Relaxed structures from a DFT study of an O vacancy near the interface of monoclinic HfO2(001) on amorphous SiO2

They can include metastable forms and reference structures, such as a clean host or a free molecule. Learned potentials proposed many of the starting structures, and made any amorphous part.

A periodic cell (Hf100O355Si78, charge +2), relaxed in HSE06:
533
Lattice="11.5873 11.5557 0 -11.3424 11.5557 0 0 0 26.6217" pbc="T T T"
O 0.529 4.074 0.038
O -0.964 1.831 0.097
O 2.889 8.639 0.104
O -3.509 8.835 0.126
O 7.931 8.847 0.12
O -8.01 11.318 0.093
O 3.444 11.319 0.112
O -0.851 13.391 0.109
O 0.645 15.631 0.058
O 3.009 20.192 0.093
O 1.187 6.729 0.209
O 1.305 18.287 0.208
O -5.19 15.701 0.305
O 6.26 15.697 0.309
O 0.607 9.299 0.543
O -8.554 13.846 0.511
O 2.901 13.843 0.534
O -1.714 16.856 0.541
O 0.718 20.857 0.505
O -1.818 5.303 0.554
Hf 5.703 11.423 0.648
O -3.883 11.807 0.635
O 7.586 11.825 0.613
O 5.49 7.019 0.737
Hf -5.776 11.396 0.673
O -5.983 6.985 0.794
Hf 3.585 6.766 0.899
Hf 3.683 18.335 0.943
Hf -1.454 9.023 0.987
Hf -1.339 20.569 0.961
Hf 0.789 2.222 1.205
Hf -3.729 4.497 1.244
Hf 0.899 13.791 1.223
Hf -3.599 16.062 1.25
Hf -2.22 12.361 1.407
Hf 9.257 12.352 1.397
Hf -6.614 14.736 1.371
Hf 4.83 14.749 1.386
Hf -9.056 10.093 1.546
Hf 0.118 5.57 1.552
Hf 2.406 10.111 1.557
Hf 0.249 17.147 1.579
O 3.631 4.897 1.747
Hf -4.63 7.994 1.691
Hf 6.816 8.018 1.69
O -10.145 11.867 1.776
O 1.296 11.851 1.79
O -3.043 14.256 1.817
O 8.438 14.259 1.803
O 3.72 16.457 1.758
O -5.607 9.724 1.893
O 5.819 9.754 1.903
O -0.715 18.914 2.011
O -0.761 7.383 2.077
O -1.336 10.703 2.419
O 10.131 10.696 2.399
O -5.866 13.008 2.367
O 5.586 13.011 2.366
O 0.904 3.779 2.525
O -3.67 6.176 2.49
O 1.023 15.336 2.546
O -3.626 17.746 2.481
O 3.294 8.34 2.566
O -8.173 8.354 2.569
O -0.637 1.75 2.734
O -2.823 8.666 2.74
O 8.615 8.674 2.717
O -0.525 13.307 2.74
O 1.703 6.235 2.77
O -7.604 10.959 2.784
O 3.825 10.968 2.821
O -5.052 15.593 2.829
O 6.431 15.591 2.822
O 1.787 17.832 2.826
O -7.794 14.399 3.22
O 3.675 14.425 3.245
O -1.027 16.677 3.232
O -1.083 5.161 3.273
O -3.193 12.132 3.295
O 8.272 12.125 3.273
O 1.376 21.294 3.269
O 1.281 9.736 3.361
O -5.555 7.585 3.51
O 5.827 7.602 3.497
Hf -11.115 11.559 3.649
Hf 2.634 4.578 3.674
Hf -1.952 6.975 3.723
Hf -6.631 9.341 3.747
Hf 4.826 9.387 3.737
Hf 0.331 11.56 3.661
Hf -4.209 13.865 3.683
Hf 7.275 13.855 3.677
Hf 2.732 16.184 3.694
Hf -1.848 18.531 3.709
Hf 1.753 7.829 3.977
Hf -7.362 12.596 4.032
Hf 4.096 12.633 4.035
Hf -2.812 10.329 4.09
Hf 8.692 10.309 4.079
Hf 1.886 19.49 4.128
Hf -0.598 3.349 4.158
Hf -5.152 5.685 4.179
Hf -0.496 14.917 4.151
Hf -5.042 17.263 4.177
O 6.671 10.037 4.441
O -9.398 12.351 4.41
O 2.054 12.38 4.391
O -2.603 3.056 4.5
O 4.287 5.434 4.482
O -4.808 10.044 4.454
O -2.499 14.603 4.511
O 4.434 16.954 4.472
O -0.121 19.12 4.569
O -0.172 7.736 4.681
O 10.561 10.563 5.044
O -5.473 12.879 5.042
O 5.997 12.892 5.036
O 1.313 3.651 5.095
O -3.251 5.935 5.13
O -0.904 10.507 5.079
O 1.42 15.174 5.106
O -3.152 17.504 5.123
O -7.827 8.248 5.16
O 3.294 8.415 5.247
O -0.3 1.484 5.336
O -7.082 10.721 5.349
O -0.206 13.008 5.33
O 2.028 6.117 5.387
O -2.572 8.362 5.392
O 4.444 10.734 5.364
O 6.73 15.342 5.387
O -4.755 15.359 5.386
O 2.173 17.62 5.41
O -2.389 19.951 5.371
O -3.176 11.278 5.933
O 8.311 11.323 5.898
O -7.741 13.611 5.895
O 3.718 13.558 5.93
O 1.485 20.521 5.923
O -0.967 4.396 5.957
O 5.915 6.657 6.036
O -0.854 15.941 5.953
O -5.54 6.564 6.056
Hf 1.605 1.742 6.285
Hf -2.984 4.055 6.349
Hf -5.189 10.956 6.303
Hf 6.357 10.983 6.279
Hf 1.707 13.299 6.267
Hf -2.868 15.618 6.346
Hf -0.489 20.176 6.346
Hf 3.903 6.354 6.385
Hf -0.853 8.632 6.417
Hf 4.02 17.906 6.377
Hf -8.364 9.653 6.748
Hf -1.449 11.991 6.72
Hf 10.052 11.984 6.717
Hf -6.02 14.306 6.717
Hf 5.447 14.311 6.725
Hf 0.76 5.08 6.782
Hf -3.846 7.309 6.817
Hf 0.883 16.615 6.796
Hf -3.641 18.913 6.786
Hf 3.296 9.756 6.851
O 2.056 11.34 6.93
O -9.327 11.449 7.037
O 4.361 4.549 7.128
O -4.775 9.112 7.103
O 6.723 9.142 7.111
O -2.371 13.795 7.136
O 9.099 13.795 7.132
O 4.468 16.077 7.131
O -0.159 6.911 7.226
O -0.032 18.409 7.238
O -0.614 10.256 7.637
O -0.458 21.836 7.645
O 1.646 3.372 7.701
O -5.136 12.602 7.657
O 6.334 12.602 7.664
O 1.758 14.893 7.708
O -2.905 5.651 7.782
O -7.476 7.952 7.767
O 4.047 7.97 7.781
O -2.778 17.212 7.76
O 0.111 1.296 7.948
O -6.686 10.519 7.936
O 4.81 10.524 7.95
O 0.248 12.8 7.942
O 2.446 5.927 8.007
O -2.172 8.193 8.031
O -4.323 15.175 7.99
O 7.139 15.173 7.996
O 2.561 17.463 8.038
O -1.99 19.751 8.029
O 1.877 9.187 8.267
O -2.514 11.637 8.524
O 8.948 11.635 8.507
O -7.062 13.995 8.53
O 4.409 13.99 8.543
O 2.134 20.861 8.513
O -0.306 4.725 8.609
O -0.193 16.254 8.618
O -4.827 7.024 8.688
O 6.687 7.03 8.682
Hf -10.371 11.118 8.88
Hf 1.071 11.066 8.852
Hf -3.439 13.426 8.911
Hf 8.046 13.429 8.908
Hf 3.323 4.207 8.967
Hf -5.825 8.807 8.954
Hf 5.716 8.781 8.976
Hf 3.441 15.762 8.977
Hf -1.244 6.505 9.08
Hf -1.115 18.066 9.072
Hf -6.646 12.155 9.291
Hf 4.842 12.178 9.307
Hf 0.161 2.901 9.376
Hf 2.485 7.544 9.436
Hf -2.124 9.835 9.395
Hf 9.395 9.835 9.364
Hf 0.278 14.439 9.374
Hf -4.236 16.75 9.441
Hf -4.372 5.195 9.46
Hf 2.602 19.107 9.462
O 2.829 11.765 9.599
O -4.098 9.535 9.737
O 7.415 9.532 9.745
O -8.639 11.828 9.662
O -1.823 2.451 9.864
O 0.525 7.092 9.914
O -1.705 13.975 9.87
O -6.249 16.449 9.855
O 5.211 16.439 9.864
O 0.646 18.649 9.925
O -0.218 10.127 10.182
O -0.078 21.7 10.203
O 2.026 3.191 10.294
O -4.76 12.398 10.256
O 6.717 12.41 10.263
O 2.142 14.72 10.294
O -2.498 5.382 10.403
O -7.048 7.736 10.393
O 4.434 7.735 10.383
O -2.375 16.916 10.384
O -6.343 10.23 10.521
O 5.16 10.228 10.51
O 0.593 12.526 10.527
O -4.006 14.843 10.529
O 7.466 14.849 10.541
O 0.465 1.005 10.55
O 2.828 5.622 10.604
O 2.952 17.147 10.636
O -1.776 7.926 10.708
O -1.646 19.465 10.728
O 2.121 8.884 10.988
O -2.504 10.944 11.145
O 8.979 10.964 11.134
O -7.028 13.182 11.064
O 4.432 13.169 11.06
O 2.227 20.375 11.114
O -0.206 3.874 11.249
O -0.088 15.401 11.249
O -4.755 6.108 11.517
Hf -9.025 12.771 11.534
Hf 2.432 12.764 11.511
O -4.625 17.675 11.511
Hf -2.239 3.621 11.601
Hf 4.714 5.926 11.621
Hf -4.423 10.459 11.621
Hf 7.077 10.463 11.62
Hf -2.126 15.173 11.59
Hf 4.822 17.47 11.637
Hf 0.111 8.263 11.688
Hf 0.234 19.79 11.723
Hf -0.711 11.547 11.832
Hf 10.764 11.532 11.842
Hf -5.219 13.755 11.801
Hf 6.255 13.758 11.813
Hf -7.622 9.457 11.911
Hf 3.862 9.472 11.879
Hf 1.562 4.606 12.02
Hf 1.669 16.14 12.04
O -8.452 11.136 12.33
O 3.005 11.131 12.306
Hf -3.063 7.027 12.402
O -3.949 8.755 12.371
O 7.527 8.762 12.386
Hf -2.934 18.586 12.408
O 1.479 6.931 12.543
O -6.338 15.416 12.487
O 5.124 15.409 12.49
O 1.582 18.406 12.575
O -0.444 9.844 12.687
O -0.332 21.382 12.703
O 2.539 2.903 12.839
O -1.714 13.2 12.795
O 9.761 13.216 12.797
O 2.661 14.432 12.836
O -4.144 12.226 12.878
O 7.336 12.231 12.883
O -7.465 7.683 12.994
O 4.008 7.725 12.981
O -3.73 14.622 13.038
O 7.737 14.628 13.047
O -2.107 4.943 13.09
O -0.984 7.078 13.148
O -6.02 10.508 13.092
O 5.448 10.522 13.073
O 0.815 12.211 13.14
O -2 16.497 13.078
O 3.279 5.412 13.242
O -10.647 12.203 13.159
O -0.862 18.616 13.182
O 3.4 16.925 13.277
Si -7.348 14.664 13.544
Si 4.11 14.661 13.548
O 0.489 4.822 13.633
Si 2.718 6.904 13.578
O -6.57 13.157 13.595
O 4.905 13.158 13.588
O 0.579 16.317 13.649
Si 2.832 18.42 13.598
Si -3.1 13.256 13.651
Si 8.376 13.263 13.657
Si -0.873 5.599 13.934
Si -0.767 17.125 13.946
Si -6.318 11.611 14.244
Si 5.156 11.613 14.236
O 1.6 9.828 14.256
O 1.723 21.372 14.269
O -3.383 6.928 14.369
O -3.271 18.476 14.372
Si -10.64 11.276 14.477
Si 0.824 11.286 14.463
O -0.683 11.018 15.043
O -7.45 15.09 15.049
O 2.306 7.415 15.053
O 10.779 11.011 15.051
O -7.556 11.065 15.074
O 3.913 11.069 15.061
O 4 15.054 15.062
O 2.42 18.955 15.065
O -3.148 13.234 15.269
O 8.321 13.237 15.275
O -5.209 11.81 15.383
O 6.261 11.808 15.38
O -1.039 5.393 15.53
Si 1.615 8.807 15.53
O -0.947 16.915 15.539
Si 1.735 20.35 15.542
O -2.496 9.105 15.558
O 8.967 9.096 15.554
O -9.841 11.952 15.731
O 1.629 11.968 15.71
Si -3.23 7.659 15.784
Si -3.112 19.209 15.785
O 0.071 8.649 15.948
Si -1.11 9.775 16.009
O 0.192 20.201 15.963
Si -0.993 21.323 16.013
Si -4.457 12.945 16.238
Si 7.009 12.944 16.239
Si -8.57 11.122 16.315
Si 2.896 11.136 16.299
O -4.688 7.849 16.423
O 6.773 7.852 16.424
O -5.347 14.299 16.423
O 6.116 14.296 16.426
Si -6.739 15.143 16.489
Si 4.723 15.138 16.494
O -9.004 9.59 16.679
O 2.458 9.606 16.668
O 4.773 5.16 16.781
O 4.892 16.715 16.77
O -2.422 6.884 16.981
O -2.304 18.436 16.984
Si -1.194 5.844 17.076
Si -1.084 17.385 17.08
O -1.221 10.327 17.503
O 10.226 10.323 17.505
O -7.812 14.516 17.505
O 3.657 14.529 17.528
O 0.169 6.559 17.57
O -7.933 11.874 17.576
O 3.533 11.888 17.56
O 0.289 18.092 17.556
O -6.883 7.707 17.658
O 4.58 7.71 17.664
O -4.142 12.336 17.696
O 7.318 12.336 17.699
Si -5.376 8.315 17.791
Si 6.088 8.317 17.793
Si 4.208 6.151 17.937
O -5.138 9.9 17.87
O 6.324 9.902 17.874
Si 4.331 17.704 17.931
O 2.631 5.992 18.137
O 2.754 17.549 18.132
O -1.436 4.677 18.215
O -1.324 16.227 18.228
Si -8.262 13.248 18.378
Si 3.199 13.25 18.381
O 1.509 1.713 18.705
Si -4.429 11.082 18.714
Si 7.033 11.084 18.72
O 1.627 13.264 18.705
Si 1.21 6.365 18.782
Si 1.329 17.915 18.771
Si -1.395 10.588 19.073
Si 10.064 10.59 19.074
O -4.804 7.697 19.19
O 6.666 7.696 19.188
O 4.992 5.66 19.259
O 5.115 17.214 19.253
O -2.991 10.694 19.367
O 8.469 10.701 19.376
O 10.87 11.932 19.441
O -0.596 11.93 19.451
O 1.334 7.715 19.639
O 1.443 19.271 19.62
Si -0.747 4.376 19.687
O 0.658 5.179 19.728
O -7.354 13.289 19.694
O 4.099 13.277 19.702
Si -0.624 15.931 19.694
O 0.783 16.731 19.723
Si 0.389 1.467 19.852
O -0.711 9.386 19.922
O -5.511 11.384 19.869
O 5.95 11.384 19.875
Si 0.511 13.023 19.858
O -0.595 20.945 19.923
O -0.441 2.832 19.995
O -0.319 14.387 20.003
Si -5.316 6.435 20.058
Si 6.157 6.434 20.054
O -4.078 5.459 20.338
O -3.949 17.01 20.328
Si 0.73 8.916 20.501
O -9.644 10.118 20.455
O 1.823 10.121 20.467
Si 0.848 20.471 20.492
Si -6.518 12.338 20.685
Si 4.943 12.335 20.693
O -1.667 4.857 20.931
O -1.537 16.419 20.94
O -10.157 12.55 21.204
O 1.31 12.553 21.209
O -5.998 6.825 21.486
O 5.477 6.825 21.483
O -5.503 13.259 21.523
O 5.958 13.265 21.524
Si -3.131 5.004 21.561
Si -9.265 11.231 21.581
Si 2.201 11.236 21.592
O -7.662 11.543 21.55
O 3.804 11.542 21.567
Si -3.006 16.561 21.558
O -6.101 15.747 21.98
O 5.352 15.751 21.991
O 0.673 20.028 22.046
O 0.55 8.478 22.058
O -3.581 15.138 22.145
O 7.874 15.141 22.153
Si -5.082 14.549 22.367
Si 6.372 14.553 22.373
Si 5.04 5.694 22.551
Si 5.16 17.256 22.563
O -3.157 6.167 22.716
O -3.048 17.728 22.707
O -9.745 10.6 23.021
O 1.715 10.608 23.032
O 3.541 5.803 23.079
O 3.667 17.376 23.107
Si 0.753 9.33 23.411
Si 0.878 20.878 23.402
O -5.467 5.834 23.86
O -5.276 14.034 23.902
O 6.173 14.034 23.907
O -5.356 17.39 23.857
Si -4.068 6.588 24.001
O -0.683 9.797 23.97
Si -3.957 18.147 23.994
O -0.554 21.351 23.963
O 1.699 4.681 24.348
O -4.326 8.153 24.273
O 7.119 8.156 24.263
O -1.205 12.244 24.345
O 10.262 12.241 24.328
O -0.228 2.973 24.405
O -0.089 14.529 24.419
O 1.821 16.258 24.375
Si 3.216 5.156 24.53
O -3.176 10.405 24.516
O 8.288 10.399 24.498
O 1.34 8.412 24.61
O -7.805 12.97 24.583
O 3.643 12.975 24.598
Si 3.339 16.731 24.559
O 1.469 19.953 24.591
O -0.768 5.487 24.769
Si -1.648 10.754 24.812
Si 9.815 10.752 24.797
O -0.652 17.035 24.77
Si -6.532 13.975 24.888
Si 4.918 13.982 24.894
O -7.218 15.426 24.931
O 4.238 15.433 24.946
Si 0.328 4.347 25.049
Si 0.45 15.909 25.068
Si -0.367 1.602 25.197
Si -0.246 13.162 25.212
O -3.326 6.014 25.336
Si -4.176 9.4 25.305
Si 7.279 9.403 25.29
O -3.215 17.569 25.322
O 3.455 6.209 25.677
O -5.51 10.178 25.729
O 5.95 10.195 25.713
O -10.207 12.634 25.681
O 1.249 12.628 25.702
O 3.59 17.773 25.711
Si -1.784 6.201 25.789
Si -1.674 17.756 25.782
Si -8.569 12.642 25.974
Si 2.885 12.646 25.991
O -1.216 19.262 26.016
O -1.311 7.696 26.058
Si 1.392 8.212 26.201
Si 1.513 19.764 26.185
O -1.479 10.751 26.434
O 9.975 10.76 26.419
O -6.13 13.371 26.363
O 5.32 13.376 26.369
